Relaxed structures from a DFT study of CO on Se's site in free-standing monolayer 2H-MoSe2

They can include metastable forms and reference structures, such as a clean host or a free molecule. Learned potentials proposed many of the starting structures, and made any amorphous part.

A slab (CMo36OSe71, charge -1, net moment 1 μB), relaxed in rev-vdW-DF2:
109
Lattice="19.8217 0 0 -9.9108 17.1661 0 0 0 19" pbc="T T F"
Se -0.008 1.912 7.382
Se 3.311 1.899 7.488
Se 6.609 1.904 7.537
Se 13.214 1.906 7.54
Se 16.513 1.907 7.491
Se -1.654 4.772 7.492
Se 1.65 4.79 7.474
Se 4.953 4.769 7.527
Se 8.259 4.766 7.55
Se 14.872 4.765 7.536
Se -3.302 7.63 7.54
Se -0.002 7.64 7.526
Se 3.303 7.632 7.538
Se 6.606 7.631 7.548
Se -1.653 10.494 7.547
Se 1.651 10.495 7.545
Se 4.954 10.491 7.549
Se 8.258 10.491 7.548
Se 3.299 13.35 7.545
Se -6.604 13.352 7.537
Se -3.302 13.351 7.548
Se 6.605 13.351 7.538
Se 9.909 13.354 7.527
Se -8.249 16.21 7.489
Se -4.949 16.208 7.527
Se -1.65 16.211 7.548
Se 1.648 16.211 7.547
Se 4.945 16.208 7.526
Se 8.24 16.203 7.475
Se 9.911 1.906 7.552
Se 11.565 4.766 7.552
Se 9.912 7.629 7.554
Se 13.217 7.628 7.552
Se -4.954 10.491 7.552
Se 11.564 10.491 7.55
Se -0.001 13.352 7.55
Mo -0.028 0.054 9.104
Mo -1.598 2.828 9.124
Mo 1.593 2.857 9.104
Mo 3.295 0.005 9.174
Mo 6.602 -0.001 9.211
Mo 9.91 -0.002 9.222
Mo 13.217 -0.001 9.211
Mo 16.533 -0.002 9.17
Mo 4.937 2.858 9.187
Mo 8.253 2.858 9.219
Mo 11.569 2.858 9.221
Mo 14.886 2.851 9.196
Mo -3.286 5.71 9.196
Mo 0.009 5.71 9.17
Mo 3.286 5.705 9.19
Mo 6.599 5.719 9.213
Mo 9.911 5.72 9.223
Mo 13.224 5.717 9.218
Mo -4.949 8.579 9.221
Mo -1.65 8.581 9.211
Mo 1.649 8.581 9.208
Mo 4.951 8.58 9.217
Mo 8.257 8.584 9.222
Mo 11.565 8.584 9.224
Mo -3.303 11.445 9.222
Mo 0 11.444 9.22
Mo 3.302 11.445 9.219
Mo 6.608 11.45 9.217
Mo -6.607 11.451 9.219
Mo 9.91 11.453 9.213
Mo -8.266 14.322 9.188
Mo -4.957 14.31 9.211
Mo -1.653 14.306 9.222
Mo 1.652 14.305 9.22
Mo 4.955 14.309 9.208
Mo 8.264 14.329 9.19
C 0.091 1.859 10.4
Se 3.223 1.923 10.826
Se 16.594 1.904 10.836
Se -1.611 4.703 10.835
Se 1.615 4.7 10.841
Se -8.313 16.275 10.826
Se 8.3 16.279 10.842
Se 6.578 1.909 10.878
Se 9.909 1.907 10.891
Se 13.24 1.905 10.882
Se 4.93 4.754 10.869
Se 8.249 4.765 10.889
Se 11.571 4.765 10.892
Se 14.894 4.752 10.874
Se -3.289 7.608 10.882
Se 0.002 7.599 10.867
Se 3.29 7.605 10.875
Se 6.599 7.624 10.889
Se 9.91 7.63 10.894
Se 13.222 7.624 10.892
Se -4.956 10.492 10.892
Se -1.65 10.483 10.89
Se 1.651 10.482 10.888
Se 4.955 10.491 10.889
Se 8.26 10.5 10.889
Se 11.56 10.5 10.89
Se -6.623 13.376 10.878
Se -3.311 13.357 10.891
Se 0 13.351 10.893
Se 3.31 13.356 10.888
Se 6.622 13.376 10.876
Se 9.91 13.38 10.869
Se -4.983 16.228 10.871
Se -1.661 16.216 10.891
Se 1.659 16.215 10.89
Se 4.982 16.226 10.867
O -0.004 1.912 11.618

A slab (CMo36OSe71, charge -2), relaxed in rev-vdW-DF2:
109
Lattice="19.8217 0 0 -9.9108 17.1661 0 0 0 19" pbc="T T F"
Se 0 1.907 7.37
Se 3.321 1.894 7.489
Se 16.503 1.895 7.491
Se -1.649 4.789 7.489
Se 1.648 4.788 7.49
Se 4.948 4.764 7.545
Se 14.874 4.764 7.545
Se 0 7.644 7.54
Se 9.911 13.36 7.545
Se -8.241 16.206 7.491
Se -4.943 16.205 7.54
Se 4.943 16.205 7.54
Se 8.239 16.204 7.49
Se 6.609 1.901 7.555
Se 9.911 1.904 7.572
Se 13.213 1.901 7.554
Se 8.257 4.764 7.57
Se 11.564 4.764 7.57
Se -3.3 7.634 7.554
Se 3.299 7.634 7.554
Se 6.603 7.63 7.57
Se 9.911 7.629 7.575
Se 13.219 7.63 7.57
Se -4.952 10.492 7.572
Se -1.651 10.497 7.566
Se 1.651 10.497 7.566
Se 4.952 10.492 7.572
Se 8.256 10.494 7.57
Se 11.565 10.494 7.57
Se -3.297 13.349 7.566
Se 3.297 13.349 7.566
Se -6.601 13.353 7.554
Se 0 13.351 7.571
Se 6.601 13.353 7.555
Se -1.647 16.208 7.566
Se 1.647 16.208 7.566
Mo -0.002 0.062 9.104
Mo -1.597 2.832 9.104
Mo 1.6 2.828 9.103
Mo 3.299 0.004 9.18
Mo 16.524 0.002 9.18
Mo 4.933 2.848 9.202
Mo 14.889 2.848 9.202
Mo 8.252 2.855 9.238
Mo 11.57 2.855 9.238
Mo -3.281 5.709 9.202
Mo -0.002 5.716 9.18
Mo 3.281 5.709 9.202
Mo 6.596 5.716 9.231
Mo 9.911 5.718 9.242
Mo 13.225 5.716 9.231
Mo -4.946 8.58 9.238
Mo -1.647 8.584 9.227
Mo 1.647 8.584 9.227
Mo 4.946 8.58 9.238
Mo 8.256 8.585 9.242
Mo 11.566 8.585 9.242
Mo -3.3 11.446 9.242
Mo 0 11.445 9.242
Mo 3.3 11.446 9.242
Mo -6.606 11.454 9.238
Mo 6.605 11.453 9.238
Mo 9.911 11.457 9.231
Mo -8.259 14.331 9.202
Mo -4.952 14.308 9.227
Mo -1.651 14.305 9.242
Mo 1.651 14.304 9.242
Mo 4.952 14.309 9.227
Mo 8.259 14.331 9.202
Mo -3.305 17.161 9.227
Mo 0 17.162 9.242
Mo 3.305 17.162 9.227
C -0.001 1.908 10.397
Se 3.208 1.913 10.841
Se 16.615 1.914 10.839
Se -1.61 4.684 10.841
Se 1.608 4.682 10.839
Se -8.313 16.293 10.84
Se 8.312 16.292 10.841
Se 6.573 1.905 10.895
Se 9.911 1.906 10.909
Se 13.249 1.905 10.895
Se 4.92 4.748 10.881
Se 14.901 4.748 10.881
Se 8.247 4.763 10.907
Se 11.575 4.763 10.907
Se -3.285 7.601 10.895
Se 0 7.595 10.883
Se 3.284 7.601 10.895
Se 6.597 7.621 10.907
Se 9.911 7.629 10.911
Se 13.225 7.622 10.907
Se -4.954 10.491 10.909
Se -1.65 10.482 10.91
Se 1.65 10.482 10.91
Se 4.954 10.491 10.909
Se 8.261 10.504 10.907
Se 11.561 10.504 10.907
Se -6.622 13.382 10.895
Se -3.31 13.357 10.911
Se 0 13.351 10.914
Se 3.31 13.357 10.911
Se 6.622 13.382 10.895
Se 9.911 13.392 10.881
Se -4.986 16.23 10.883
Se -1.66 16.215 10.911
Se 1.66 16.215 10.911
Se 4.986 16.23 10.883
O -0.001 1.908 11.63
